Relaxed structures: amorphous SiO2/HfO2 with an oxide layer of 75% Be and 25% Na

Each slab has the added oxide between SiO2 below and HfO2 above. Learned potentials melted, quenched and relaxed it. DFT then relaxed only its middle, for up to 12 steps.

A slab (Be6Hf24Na2O103Si24), relaxed in r2SCAN:
159
Lattice="10.5 0 0 0 10.5 0 0 0 28" pbc="T T F"
O 7.549 8.555 5.273
O 10.416 8.448 5.41
O 9.002 6.321 5.454
O 5.518 10.246 5.617
O 6.22 2.295 5.804
Si 8.935 7.883 5.814
O 3.552 1.296 5.914
O 8.865 1.651 5.997
O 2.268 9.375 6.026
O 0.997 1.225 6.143
O 2.024 6.709 6.067
O 0.493 4.634 6.213
Si 5.123 1.172 6.295
O 8.237 4.099 6.264
Si 1.264 8.144 6.313
Si 6.49 9.203 6.352
Si 2.34 0.419 6.548
Si 7.66 2.62 6.516
Si 9.44 5.14 6.482
Si 1.809 5.321 6.933
Si 10.136 1.412 6.968
O 3.163 4.462 7.235
O 5.609 8.139 7.207
O 8.773 8.165 7.422
O 7.305 10.165 7.4
O 9.89 0.076 7.846
O 5.156 1.197 7.932
O 0.75 8.021 7.862
O 10.246 2.674 7.996
O 9.471 5.821 7.96
O 7.465 2.416 8.12
Si 8.641 9.618 8.124
O 2.434 0.303 8.158
O 1.423 5.681 8.486
O 5.323 3.706 8.633
Si 4.047 4.688 8.627
O 4.529 6.225 8.639
Si 0.167 6.698 8.659
Si 5.025 7.752 8.683
Si 6.013 2.256 8.829
O 3.753 8.69 9.1
Si 2.732 9.943 9.539
Si 10.233 2.823 9.615
O 6.295 7.701 9.678
O 8.392 9.375 9.711
O 1.288 2.715 10.042
O 3.306 4.424 10.032
O 9.686 4.271 10.146
O 6.269 1.814 10.347
O 10.424 6.787 10.262
O 1.495 9.453 10.334
O 3.588 0.569 10.467
O 9.378 1.769 10.503
Si 7.208 8.654 10.567
Si 2.23 3.672 10.921
Si 10.319 5.388 11.12
O 6.186 9.741 11.176
Si 6.304 0.786 11.597
O 1.238 4.761 11.684
O 7.91 7.796 11.727
Si 3.507 1.185 11.946
Na 0.282 8.722 11.893
O 2.978 2.751 12.019
Si 9.11 1.715 12.11
O 7.746 0.86 12.347
O 9.491 5.826 12.424
O 5.045 1.179 12.542
O 10.449 1.121 12.817
O 8.82 3.138 12.817
O 2.533 0.377 12.93
Si 8.304 6.819 12.954
O 7.04 5.859 13.402
Si 1.151 0.508 13.759
Na 0.747 3.628 13.95
O 8.911 7.733 14.115
O 0.729 9.55 14.227
Hf 7.773 3.839 14.371
O 3.562 6.546 14.446
Hf 5.43 6.456 14.771
O 1.43 1.538 14.997
O 9.199 4.723 15.191
Be 2.226 6.58 15.203
Be 8.127 8.418 15.194
O 6.589 7.982 15.316
O 7.353 2.181 15.437
O 6.062 4.653 15.37
O 1.389 5.198 15.517
Be 0.917 9.081 15.662
Be 10.351 5.504 15.797
O 1.66 7.796 16.001
O 8.402 9.121 16.55
O 10.217 2.769 16.893
Be 1.872 4.732 16.945
O 10.216 6.505 16.944
O 5.027 6.559 16.928
O 0.463 10.072 16.852
Hf 1.197 1.502 16.981
Hf 6.626 1.439 17.103
O 5.079 2.829 17.054
O 5.656 10.034 17.164
Hf 6.135 4.67 17.368
Be 1.138 7.175 17.35
Hf 6.708 8.184 17.41
O 2.291 3.347 17.477
O 7.468 6.156 17.698
O 2.135 5.956 17.877
O 7.43 3.324 18.021
O 2.908 0.944 18.086
O 8.195 0.901 18.215
Hf 9.499 9.785 18.294
O 2.915 8.456 18.407
Hf 3.853 2.733 18.584
Hf 9.284 2.784 18.578
Hf 9.23 6.515 18.631
Hf 3.803 6.723 18.594
Hf 4.171 9.952 18.59
O 8.099 8.332 18.867
O 0.122 1.167 19
O 4.835 4.699 18.959
O 0.142 8.066 18.953
O 5.282 1.246 19.107
O 10.072 4.656 19.08
O 5.367 8.168 19.066
O 4.065 2.929 20.71
O 9.317 2.932 20.7
O 4.066 6.426 20.71
O 9.318 6.425 20.7
O 4.07 9.926 20.708
O 9.321 9.924 20.7
O 1.345 2.92 20.902
O 6.592 2.925 20.905
O 1.345 6.42 20.904
O 6.594 6.423 20.906
O 1.347 9.921 20.899
O 6.595 9.923 20.901
Hf 0.235 1.17 21.184
Hf 5.482 1.173 21.194
Hf 0.232 4.671 21.187
Hf 5.48 4.675 21.195
Hf 0.235 8.17 21.185
Hf 5.483 8.174 21.193
Hf 2.816 2.919 22.294
Hf 8.07 2.924 22.288
Hf 2.817 6.42 22.294
Hf 8.071 6.422 22.289
Hf 2.817 9.92 22.291
Hf 8.071 9.922 22.286
O 1.671 1.168 22.715
O 4.113 1.173 22.665
O 6.926 1.173 22.715
O 9.365 1.176 22.654
O 1.67 4.668 22.717
O 4.111 4.675 22.668
O 6.923 4.673 22.718
O 9.363 4.676 22.661
O 1.671 8.172 22.716
O 4.113 8.172 22.665
O 6.924 8.175 22.716
O 9.365 8.172 22.656

A slab (Be6Hf24Na2O103Si24), relaxed in r2SCAN:
159
Lattice="10.5 0 0 0 10.5 0 0 0 28" pbc="T T F"
O 6.747 2.186 5.445
O 5.884 4.93 5.358
O 7.482 9.965 5.511
O 4.007 6.961 5.643
O 6.456 7.503 5.656
O 4.28 2.982 5.807
O 2.395 1.121 5.927
O 2.08 8.963 5.851
Si 5.82 3.424 6.014
O 1.711 3.65 6.011
O 1.597 6.34 5.98
Si 5.43 6.338 6.086
Si 7.099 0.85 6.311
Si 2.645 7.499 6.332
Si 7.484 8.54 6.322
Si 2.865 2.581 6.447
O 9.919 5.189 6.43
O 8.898 7.745 6.369
Si 1.023 4.974 6.622
Si 1.762 10.338 6.681
O 0.201 0.15 7.011
O 5.765 0.5 7.211
O 8.332 1.097 7.331
Si 9.241 6.435 7.259
O 6.34 3.605 7.555
O 5.428 6.012 7.701
O 2.886 7.628 7.937
O 7.07 8.876 7.87
O 3.097 2.569 8.047
O 7.943 5.783 7.951
Si 9.657 0.679 8.141
O 2.472 10.2 8.125
O 1.308 4.886 8.224
Si 6.574 5.019 8.338
O 10.321 6.966 8.381
Si 6.027 9.979 8.461
O 10.076 2.051 8.935
Si 3.154 8.936 8.859
O 4.735 9.194 8.989
Si 0.67 5.883 9.3
O 9.51 10.329 9.515
Si 3.128 3.021 9.603
O 3.932 4.412 9.648
O 6.753 0.176 9.678
O 6.425 5.026 9.929
O 1.814 6.429 10.235
O 4.016 1.872 10.336
O 10.274 5.082 10.387
O 2.672 8.717 10.383
Si 9.878 1.302 10.477
O 1.761 3.26 10.482
Si 4.949 5.229 10.597
O 4.43 6.763 10.619
Na 9.385 8.394 10.862
Si 2.942 7.252 11.03
Si 7.101 0.144 11.246
O 0.604 0.627 11.271
O 8.323 1.31 11.256
Si 0.596 4.011 11.348
O 9.883 2.911 11.582
Si 4.284 1.22 11.791
O 7.676 9.363 11.946
O 5.747 0.613 11.951
Be 8.297 2.704 12.018
O 3.13 0.175 12.134
O 4.991 4.687 12.074
Si 1.553 0.378 12.591
O 2.678 7.005 12.578
O 7.047 3.157 12.672
O 1.204 4.718 12.693
O 4.3 2.402 12.947
Si 5.581 3.621 13.155
O 9.31 8.028 13.295
O 1.072 9.555 13.313
O 1.615 1.744 13.432
Be 8.132 9.034 13.443
Si 1.896 5.991 13.604
Be 0.291 8.335 13.589
Be 2.951 2.302 13.901
O 0.634 6.858 14.127
Be 9.5 6.828 14.29
O 5.344 4.162 14.586
O 2.829 5.521 14.795
O 7.774 9.61 14.769
Na 0.533 3.354 15.003
O 3.046 2.945 15.202
O 8.635 6.132 15.23
Be 3.946 4.306 15.266
O 9.532 3.471 16.637
Hf 7.596 9.628 16.697
O 6.552 0.968 16.84
O 4.092 4.549 16.816
O 6.487 7.795 16.786
O 3.837 0.658 16.883
O 1.383 0.863 16.92
O 1.33 7.779 16.928
O 3.79 7.909 16.883
O 1.536 4.301 16.979
Hf 7.827 6.243 16.994
O 6.952 4.335 17.103
Hf 2.726 2.49 17.163
Hf 2.694 6.094 17.223
O 9.011 0.547 17.288
Hf 7.962 2.465 17.395
O 8.949 8.25 17.407
Hf 2.629 9.549 17.355
Hf 0.011 4.189 18.32
O 9.384 5.886 18.25
Hf 5.233 0.808 18.404
Hf 0.064 0.944 18.449
Hf 5.364 4.392 18.411
Hf 0.029 7.639 18.415
Hf 5.216 7.841 18.414
O 4.146 2.621 18.547
O 4.058 6.104 18.707
O 1.061 9.565 18.833
O 3.94 9.562 18.834
O 6.536 9.594 18.766
O 1.379 2.547 18.859
O 6.583 2.541 18.931
O 9.296 2.566 18.928
O 1.354 6.034 18.869
O 6.58 6.166 18.87
O 0.166 0.828 20.546
O 5.417 0.826 20.548
O 5.413 4.315 20.55
O 0.164 7.814 20.545
O 5.415 7.816 20.543
O 0.162 4.316 20.556
O 2.69 0.819 20.737
O 7.94 0.822 20.744
O 2.687 4.315 20.75
O 2.686 7.812 20.734
O 7.938 7.82 20.741
O 7.938 4.319 20.753
Hf 1.571 2.566 21.036
Hf 6.822 2.57 21.038
Hf 1.57 6.063 21.035
Hf 6.822 6.068 21.032
Hf 1.575 9.566 21.023
Hf 6.825 9.57 21.031
Hf 4.156 0.815 22.127
Hf 9.41 0.82 22.131
Hf 4.158 4.313 22.133
Hf 9.406 4.318 22.139
Hf 4.155 7.813 22.122
Hf 9.406 7.819 22.128
O 0.198 2.565 22.51
O 5.446 2.567 22.507
O 0.197 6.07 22.507
O 5.446 6.067 22.499
O 0.198 9.57 22.49
O 3.007 9.563 22.548
O 5.446 9.567 22.495
O 3.007 2.561 22.562
O 8.258 2.568 22.566
O 3.008 6.068 22.559
O 8.257 6.074 22.561
O 8.259 9.569 22.559

A slab (Be6Hf24Na2O103Si24), relaxed in r2SCAN:
159
Lattice="10.5 0 0 0 10.5 0 0 0 28" pbc="T T F"
O 0.84 8.941 5.402
O 9.098 7.178 5.644
O 5.346 7.885 5.721
O 3.725 9.862 5.665
O 8.989 4.465 5.906
O 6.382 10.398 5.856
O 1.665 0.791 5.969
O 8.192 1.866 6.062
O 2.261 3.598 6.133
O 4.191 5.452 6.097
O 6.791 5.821 6.122
Si 2.143 9.735 6.106
Si 9.937 8.491 6.181
Si 5.168 9.394 6.289
O 8.937 9.77 6.271
Si 8.383 5.905 6.391
Si 5.375 6.476 6.52
Si 7.77 0.373 6.57
Si 1.586 2.216 6.731
Si 9.028 3.075 6.758
O 0.037 2.566 6.937
Si 2.922 4.879 6.925
O 1.899 6.135 7.164
O 2.336 8.826 7.467
O 10.449 7.977 7.635
Si 1.474 7.513 7.944
O 5.347 9.317 7.917
O 8.534 5.994 8.016
O 2.355 1.893 8.117
O 5.153 6.781 8.117
O 7.542 0.557 8.165
O 8.458 3.424 8.256
O 3.437 4.273 8.356
Si 5.214 8.133 9.032
Si 8.52 4.809 9.127
Si 2.932 2.97 9.171
O 1.411 7.282 9.53
Si 7.892 0.662 9.73
O 6.661 7.775 9.666
O 9.49 0.738 10.001
O 4.059 2.246 10.071
O 9.872 4.969 10.078
O 1.746 3.447 10.157
O 7.306 4.977 10.185
O 4.139 8.462 10.162
O 9.259 7.906 10.263
O 7.088 1.852 10.449
Si 0.357 7.933 10.573
O 7.476 9.898 10.641
Si 7.741 8.313 10.697
O 0.772 9.484 10.748
Si 10.381 0.247 11.27
O 3.446 0.102 11.549
Si 3.933 1.633 11.571
Si 10.152 5.35 11.645
O 0.645 1.59 11.689
Si 1.425 2.978 11.663
Si 3.812 9.003 11.683
Si 7.245 5.01 11.826
O 0.475 6.813 11.83
Si 6.866 2.02 12.059
O 7.456 7.779 12.174
O 0.595 4.203 12.336
O 2.632 8.16 12.297
O 5.293 1.776 12.392
O 2.85 2.6 12.38
O 7.33 3.509 12.381
O 8.739 5.513 12.38
O 5.971 5.669 12.482
O 5.147 8.94 12.594
O 9.751 10.168 12.656
O 7.763 1.233 13.081
Be 1.603 7.437 13.088
Si 6.41 8.266 13.34
Be 8.375 10.469 13.591
Be 5.869 5.637 14.03
Be 10.48 10.473 14.041
O 7.327 9.382 14.063
O 5.957 7.204 14.503
O 1.228 7.299 14.491
O 1.183 0.635 14.594
Na 3.033 1.927 14.619
Na 8.049 2.916 14.637
O 6.028 4.367 14.858
O 9.307 10.427 15.068
Be 8.306 9.166 15.327
O 9.185 7.864 15.455
Be 8.619 6.486 15.69
O 9.722 5.536 16.278
Hf 0.604 7.372 16.311
O 4.501 2.122 16.447
O 9.746 2.457 16.444
Hf 0.522 0.717 16.483
O 1.786 2.435 16.531
O 7.343 6.166 16.484
O 4.551 9.324 16.485
O 7.011 2.149 16.583
O 1.779 5.647 16.631
O 7.2 9.297 16.587
Hf 5.654 3.899 16.726
O 4.692 5.802 16.666
O 1.38 9.257 16.656
Hf 5.702 7.55 16.813
Hf 5.673 0.479 17.014
Hf 0.494 4.028 17.013
O 9.457 0.363 17.913
Hf 8.393 2.221 18.025
Hf 2.955 9.242 18.043
Hf 3.102 2.242 18.104
Hf 3.174 5.816 18.104
O 9.543 7.524 18.082
O 4.191 3.961 18.242
Hf 8.417 5.76 18.154
Hf 8.413 9.163 18.206
O 4.242 7.609 18.283
O 4.235 0.49 18.402
O 1.69 0.596 18.43
O 9.524 4.028 18.422
O 6.982 4.091 18.38
O 1.768 7.494 18.501
O 6.973 0.51 18.59
O 1.705 3.977 18.617
O 6.934 7.533 18.566
O 2.84 2.268 20.21
O 8.088 2.279 20.201
O 2.841 5.774 20.208
O 8.091 5.765 20.201
O 2.838 9.271 20.209
O 8.086 9.267 20.201
O 0.314 2.273 20.396
O 5.562 2.273 20.396
O 0.317 5.773 20.401
O 5.565 5.771 20.394
O 0.312 9.273 20.395
O 5.56 9.273 20.397
Hf 1.431 0.522 20.692
Hf 6.678 0.522 20.684
Hf 1.434 4.022 20.692
Hf 6.685 4.022 20.687
Hf 1.433 7.523 20.694
Hf 6.68 7.522 20.683
Hf 4.099 2.27 21.792
Hf 9.346 2.272 21.785
Hf 4.102 5.77 21.79
Hf 9.346 5.769 21.787
Hf 4.096 9.27 21.792
Hf 9.344 9.27 21.784
O 8.055 0.523 22.149
O 2.805 0.52 22.163
O 5.248 0.522 22.216
O 10.495 0.521 22.213
O 2.81 4.023 22.162
O 5.252 4.021 22.214
O 8.057 4.024 22.162
O 10.499 4.02 22.215
O 2.808 7.523 22.165
O 5.25 7.52 22.213
O 8.056 7.519 22.153
O 10.496 7.523 22.217

A slab (Be6Hf24Na2O103Si24), relaxed in r2SCAN:
159
Lattice="10.5 0 0 0 10.5 0 0 0 27" pbc="T T F"
O 9.739 0.756 5.085
O 1.187 9.284 5.214
O 9.006 8.667 5.412
O 8.738 3.546 5.511
O 8.251 6.157 5.496
Si 10.173 9.781 5.671
O 3.973 8.956 5.814
O 6.047 0.08 5.929
O 2.245 6.961 5.871
Si 9.345 2.083 5.995
O 5.645 2.652 6.021
O 3.972 4.904 6.02
O 6.487 8.022 6.083
Si 2.411 8.58 6.086
Si 8.047 7.609 6.21
Si 8.325 4.835 6.433
O 3.032 2.526 6.539
Si 5.438 9.182 6.489
Si 6.451 1.424 6.733
O 0.265 2.458 6.661
Si 4.377 3.445 6.653
Si 2.793 5.747 6.8
O 8.058 1.578 6.855
Si 1.647 2.975 7.294
O 1.712 4.614 7.271
O 6.914 4.845 7.28
O 10.213 9.863 7.292
O 9.506 5.06 7.546
O 2.159 9.079 7.622
O 8.411 7.379 7.818
O 3.34 6.514 8.112
O 5.422 9.258 8.132
O 4.755 3.789 8.213
O 0.404 7.352 8.215
Si 0.667 8.96 8.236
O 5.941 1.275 8.266
Si 9.608 6.411 8.444
O 1.731 2.239 8.723
Si 6.05 4.673 8.661
Si 6.154 10.381 9.105
O 7.743 10.472 9.424
Na 3.985 1.994 9.531
O 5.433 5.907 9.451
Si 3.867 6.378 9.646
O 7.071 3.943 9.665
O 0.387 9.377 9.761
O 9.266 6.219 9.97
O 9.92 1.435 10.053
Si 0.971 1.897 10.17
O 5.303 0.009 10.424
O 2.862 5.329 10.369
Si 8.514 0.788 10.639
O 4.261 7.65 10.572
O 1.78 0.652 10.854
O 1.204 3.266 10.957
Si 1.171 9.646 11.175
O 7.791 2.112 11.283
Si 7.314 3.677 11.275
O 2.072 8.329 11.361
Si 1.834 4.68 11.506
Si 9.494 5.98 11.565
O 4.234 1.953 11.704
O 0.559 5.638 11.719
O 8.444 4.739 11.845
O 8.495 10.224 11.843
Si 4.872 0.508 11.946
Na 5.923 6.266 11.924
O 5.94 3.965 12.034
Si 3.577 8.268 11.955
O 3.847 9.816 12.313
O 9.165 7.324 12.412
Be 9.296 8.974 12.505
O 0.3 9.622 12.511
Be 4.751 3.106 12.6
O 2.707 4.433 12.803
O 6.084 0.558 12.968
O 4.032 7.322 13.148
O 6.812 7.157 13.728
Be 0.396 2.164 13.85
Hf 7.825 0.714 13.892
O 9.853 1.102 13.937
O 0.149 3.63 13.879
O 4.441 3.033 14.092
O 9.022 9.247 14.126
Be 10.433 10.111 14.059
O 7.603 2.654 14.31
O 1.76 1.855 14.536
Hf 2.283 3.929 14.728
Hf 8.485 7.383 14.717
Hf 5.194 7.481 14.858
O 5.059 9.391 14.861
O 9.493 5.699 15.081
Hf 9.06 3.694 15.261
O 0.945 9.94 15.307
O 4.835 5.578 15.386
O 1.995 5.75 15.534
Hf 5.5 3.647 15.604
O 7.295 0.289 15.759
Si 1.752 0.813 15.785
O 7.307 4.617 15.969
Hf 5.126 0.251 16.208
O 3.245 0.659 16.244
O 7.132 7.444 16.241
O 0.427 3.744 16.412
O 3.521 3.691 16.366
O 10.157 7.729 16.528
O 5.908 2.115 16.831
Hf 0.362 5.801 16.808
O 4.042 7.587 16.918
O 0.782 1.18 17.045
O 8.937 2.421 17.007
Hf 3.647 5.601 17.141
Be 0.01 2.519 17.321
Hf 0.24 9.43 17.304
Hf 7.263 5.914 17.48
Hf 7.55 1.134 17.623
O 5.51 5.019 17.908
O 9.089 5.28 17.889
O 2.115 9.324 17.924
O 5.719 10.136 17.925
O 8.983 10.185 17.924
O 1.899 5.45 18.044
Be 3.414 8.488 17.99
O 0.249 3.259 19.549
O 0.264 8.509 19.547
O 3.783 8.511 19.545
O 7.273 8.508 19.55
O 3.774 3.26 19.552
O 7.262 3.257 19.555
O 0.264 0.537 19.74
O 3.769 0.538 19.738
O 7.267 0.538 19.747
O 0.266 5.785 19.747
O 3.771 5.786 19.748
O 7.267 5.787 19.753
Hf 2.016 4.678 20.032
Hf 5.519 4.673 20.041
Hf 9.013 4.672 20.038
Hf 2.018 9.928 20.025
Hf 5.52 9.924 20.028
Hf 9.015 9.923 20.031
Hf 0.261 2.01 21.132
Hf 3.766 2.009 21.133
Hf 7.263 2.01 21.14
Hf 0.27 7.262 21.133
Hf 3.774 7.264 21.132
Hf 7.272 7.264 21.139
O 2.008 3.309 21.499
O 5.513 3.307 21.517
O 9.007 3.307 21.516
O 2.025 8.562 21.496
O 5.524 8.56 21.508
O 9.02 8.559 21.51
O 2.014 0.869 21.55
O 5.511 0.864 21.556
O 9.016 0.864 21.558
O 2.02 6.122 21.556
O 5.519 6.118 21.564
O 9.023 6.117 21.562

A slab (Be6Hf24Na2O103Si24), relaxed in r2SCAN:
159
Lattice="10.5 0 0 0 10.5 0 0 0 27" pbc="T T F"
O 0.157 7.94 5.03
O 8.508 2.124 5.062
O 2.84 7.321 5.112
O 8 7.351 5.073
O 0.565 1.267 5.217
O 2.162 9.77 5.226
O 5.884 2.443 5.302
O 5.411 6.386 5.277
O 3.276 1.653 5.433
O 7.429 4.682 5.43
O 9.048 9.944 5.428
Si 1.643 8.293 5.609
Si 9.534 1 5.695
Si 7.337 3.072 5.736
Si 6.974 6.236 5.749
Si 9.2 8.319 5.679
Si 1.981 0.748 5.842
Si 3.934 6.487 5.971
O 3.195 5.057 6.197
Si 4.66 1.943 6.251
O 4.979 0.571 7.067
O 1.437 8.235 7.206
O 9.583 1.3 7.298
O 7.467 2.858 7.344
O 4.41 3.12 7.341
O 7.012 6.582 7.35
O 9.196 7.953 7.282
O 4.149 7.168 7.413
O 1.915 0.639 7.487
Si 3.121 4.091 7.484
O 1.792 3.168 7.616
O 7.395 0.229 7.914
Si 8.22 1.629 8.102
Si 5.835 0.018 8.32
Si 8.152 7.243 8.31
Si 1.863 1.843 8.579
O 5.503 8.982 8.645
O 3.287 4.925 8.845
Si 4.518 7.723 8.848
Si 1.628 8.233 8.834
O 8.794 5.984 9.114
O 3.256 1.858 9.353
O 7.725 8.299 9.442
O 3.16 8.459 9.372
O 0.735 9.412 9.52
O 8.406 2.036 9.622
O 5.574 0.893 9.663
O 1.247 6.845 9.65
O 0.77 2.014 9.758
O 5.314 3.583 9.849
O 5.061 6.492 9.793
Si 4.415 4.96 10.026
Si 4.618 2.127 10.187
Si 8.764 5.638 10.691
O 8.008 4.265 11.021
Si 7.909 8.451 11.046
Si 8.295 2.662 11.098
Si 0.295 9.527 11.091
O 9.198 9.438 11.239
O 10.264 5.565 11.276
Si 0.979 6.645 11.264
Si 0.699 1.991 11.39
O 3.76 4.75 11.436
O 8.159 6.896 11.536
O 4.204 1.846 11.682
Na 4.807 10.039 11.675
O 0.897 0.389 11.755
O 9.723 2.452 11.811
O 0.845 8.176 11.829
O 7.184 1.886 11.937
O 6.756 9.06 11.944
Be 2.464 4.482 12.079
O 1.703 3.014 12.217
O 1.884 5.945 12.427
Be 4.358 1.808 13.182
Si 6.916 1.393 13.482
Be 7.215 9.169 13.453
O 5.433 0.791 13.571
O 7.893 0.089 13.849
Be 1.923 2.493 13.781
Na 8.902 6.321 13.888
Be 1.953 6.835 13.853
O 3.418 2.51 14.198
O 3.267 7.268 14.444
O 7.397 8.012 14.351
O 7.17 2.617 14.455
O 0.607 7.053 14.533
O 0.758 2.061 14.592
Be 8.807 0.124 15.08
O 8.907 1.338 16.024
O 9.189 9.394 15.97
O 5.549 6.675 16.142
Hf 3.873 7.897 16.142
O 5.49 9.224 16.128
Hf 3.83 2.796 16.214
O 1.959 3.869 16.188
O 9.018 3.906 16.245
O 5.531 4.001 16.194
O 8.903 6.721 16.193
Hf 0.134 7.859 16.232
Hf 0.156 2.654 16.338
Hf 7.162 7.828 16.31
O 1.97 8.877 16.288
O 5.415 1.514 16.501
Hf 7.196 2.654 16.489
O 2.899 1.264 17.024
O 3.502 6.408 17.522
O 0.448 6.362 17.569
Hf 9.05 0.036 17.748
O 0.31 1.106 17.674
Hf 5.491 5.324 17.684
Hf 8.982 5.306 17.702
Hf 5.624 10.434 17.708
Hf 1.99 5.075 17.786
Hf 1.945 10.256 17.758
O 7.353 1.162 17.978
O 7.229 6.396 17.964
O 7.303 9.139 18.053
O 0.241 3.872 18.212
O 3.774 3.863 18.161
O 7.245 3.914 18.171
O 0.138 9.091 18.191
O 3.816 9.312 18.179
O 2.007 5.038 19.846
O 5.504 5.045 19.844
O 9.005 5.039 19.842
O 2.008 10.287 19.846
O 5.505 10.294 19.842
O 9.002 10.29 19.843
O 2.005 2.509 20.038
O 5.504 2.517 20.036
O 9.006 2.512 20.038
O 2.004 7.759 20.04
O 5.505 7.767 20.043
O 9.005 7.762 20.033
Hf 0.256 3.626 20.328
Hf 3.754 3.63 20.327
Hf 7.255 3.631 20.325
Hf 0.255 8.876 20.325
Hf 3.753 8.879 20.33
Hf 7.255 8.881 20.326
Hf 2.004 1.04 21.43
Hf 5.504 1.044 21.426
Hf 9.003 1.041 21.428
Hf 2.004 6.29 21.431
Hf 5.504 6.293 21.431
Hf 9.004 6.292 21.425
O 0.254 4.996 21.799
O 3.756 4.998 21.802
O 7.255 4.998 21.799
O 0.253 10.246 21.796
O 3.756 10.248 21.803
O 7.255 10.248 21.801
O 0.254 2.188 21.857
O 3.754 2.189 21.854
O 7.253 2.191 21.851
O 0.252 7.439 21.854
O 3.752 7.439 21.858
O 7.257 7.441 21.853

A slab (Be6Hf24Na2O103Si24), relaxed in r2SCAN:
159
Lattice="10.5 0 0 0 10.5 0 0 0 28" pbc="T T F"
O 2.934 7.616 5.242
O 2.021 5.082 5.396
O 2.283 10.496 5.611
O 10.009 3.853 5.761
O 4.697 5.555 5.8
Si 3.159 6.142 5.926
O 1.854 2.555 6.016
O 7.084 4.106 6.017
Si 2.674 8.983 6.124
Si 1.091 3.98 6.194
O 6.705 0.15 6.375
Si 2.622 1.268 6.594
O 4.266 1.364 6.582
Si 8.585 3.684 6.608
O 9.384 10.019 6.571
Si 6.032 5.204 6.691
O 4.204 9.258 6.702
O 6.965 6.523 6.944
Si 5.177 0.056 6.981
O 8.49 2.088 6.951
O 1.292 8.655 6.956
Si 8.154 0.487 7.102
O 9.471 7.399 7.174
Si 10.236 8.835 7.367
O 2.877 6.383 7.513
O 1.141 4.42 7.761
O 8.774 4.814 7.788
Si 8.352 6.4 7.806
O 2.164 1.002 8.154
O 5.543 4.683 8.164
O 5.476 10.496 8.544
Si 2.068 5.465 8.577
O 8.065 0.122 8.68
O 10.206 9.215 8.948
O 8.025 7.588 9.073
O 6.183 2.481 9.154
O 0.983 6.397 9.419
Si 8.621 9.111 9.404
Si 6.124 4.041 9.599
Si 5.445 1.175 9.712
Si 2.446 0.897 9.771
Na 4.444 8.469 9.764
O 2.44 4.616 9.919
O 3.913 1.558 10.017
O 7.624 4.496 9.985
Na 9.533 1.291 10.327
O 2.607 9.841 10.284
O 1.259 1.555 10.615
O 10.181 4.357 10.633
Si 1.019 5.266 10.642
O 5.222 4.313 10.909
O 8.42 9.604 10.909
O 6.239 0.668 10.996
Si 8.659 4.129 11.239
O 6.042 8.697 11.462
O 8.431 2.611 11.733
Si 7.035 9.941 11.699
Si 2.279 9.379 11.883
O 0.904 8.614 11.964
Be 1.09 1.15 12.089
O 1.401 5.796 12.071
O 3.611 8.529 12.218
O 5.156 6.523 12.293
Si 5.053 4.931 12.435
O 8.363 5.226 12.372
Si 5.102 8.077 12.686
O 2.194 0.263 12.789
O 10.367 1.013 12.949
O 3.586 4.564 12.983
Be 10.41 8.309 13.115
O 9.054 7.79 13.228
O 7.393 10.393 13.194
Si 2.156 5.249 13.4
O 6.173 4.446 13.5
Hf 8.519 1.654 13.748
Si 7.758 4.835 13.841
O 5.716 8.573 14.045
O 1.267 4.176 14.12
O 2.455 6.613 14.233
O 8.528 3.509 14.288
Be 6.989 9.359 14.413
Be 8.444 7.474 14.539
O 0.639 8.719 14.58
Hf 1.03 0.395 14.73
O 7.983 5.98 14.958
Si 1.964 7.89 15.103
O 3.051 9.091 15.052
O 9.807 1.287 15.254
Be 1.666 3.523 15.413
O 8.001 8.779 15.397
O 7.156 1.408 15.454
O 1.923 2.006 15.47
O 4.024 0.981 16.603
O 1.961 7.356 16.647
O 7.31 3.631 16.685
O 2.158 4.299 16.664
O 9.928 3.748 16.84
Be 2.527 1.425 16.86
Hf 8.674 2.051 16.861
O 9.81 6.984 16.9
O 1.645 10.479 16.874
Hf 5.673 2.176 16.962
O 4.547 7.351 16.992
Hf 3.565 9.381 17.004
Hf 8.427 5.285 17.197
O 9.33 0.136 17.33
Hf 8.707 8.698 17.298
Hf 3.689 5.573 17.381
O 7.355 7.026 17.416
O 4.936 4.066 17.54
O 5.329 9.697 17.903
O 7.1 1.456 18.183
Hf 0.825 3.8 18.306
O 1.979 2.003 18.443
Hf 0.779 7.107 18.351
Hf 5.913 7.79 18.514
O 10.473 8.85 18.537
Hf 0.414 0.335 18.595
O 2.227 5.509 18.731
O 9.851 2.147 18.847
O 2.838 8.714 18.77
O 10.061 5.431 18.864
O 7.558 9.232 18.91
O 4.79 1.992 18.97
O 7.544 4.769 18.976
O 4.741 6.032 19.393
Hf 5.863 0.34 19.625
Hf 5.789 3.934 19.7
O 7.221 7.166 20.105
O 1.717 0.051 20.278
O 5.244 8.743 20.279
O 9.728 0.026 20.401
O 1.352 3.907 20.403
O 1.571 7.167 20.418
Hf 2.928 1.915 20.54
O 6.695 2.493 20.637
Hf 8.534 1.772 20.692
O 3.976 3.733 20.693
Hf 2.871 5.528 20.717
Hf 8.567 5.595 20.658
O 9.613 7.385 20.656
Hf 3.159 8.951 20.727
O 9.223 3.691 20.897
O 4.155 0.375 20.965
O 7.227 0.188 21.061
Hf 8.23 8.894 21.063
O 6.658 5.107 21.437
Hf 5.784 6.971 21.516
O 3.789 7.118 21.778
Hf 0.535 0.124 21.991
Hf 0.359 3.74 22.097
Hf 0.474 7.277 22.116
O 1.747 1.956 22.203
O 9.743 1.774 22.385
O 1.74 5.382 22.426
O 9.764 5.565 22.438
O 1.828 9.003 22.357
O 7.06 8.098 22.468
O 9.801 9.035 22.541
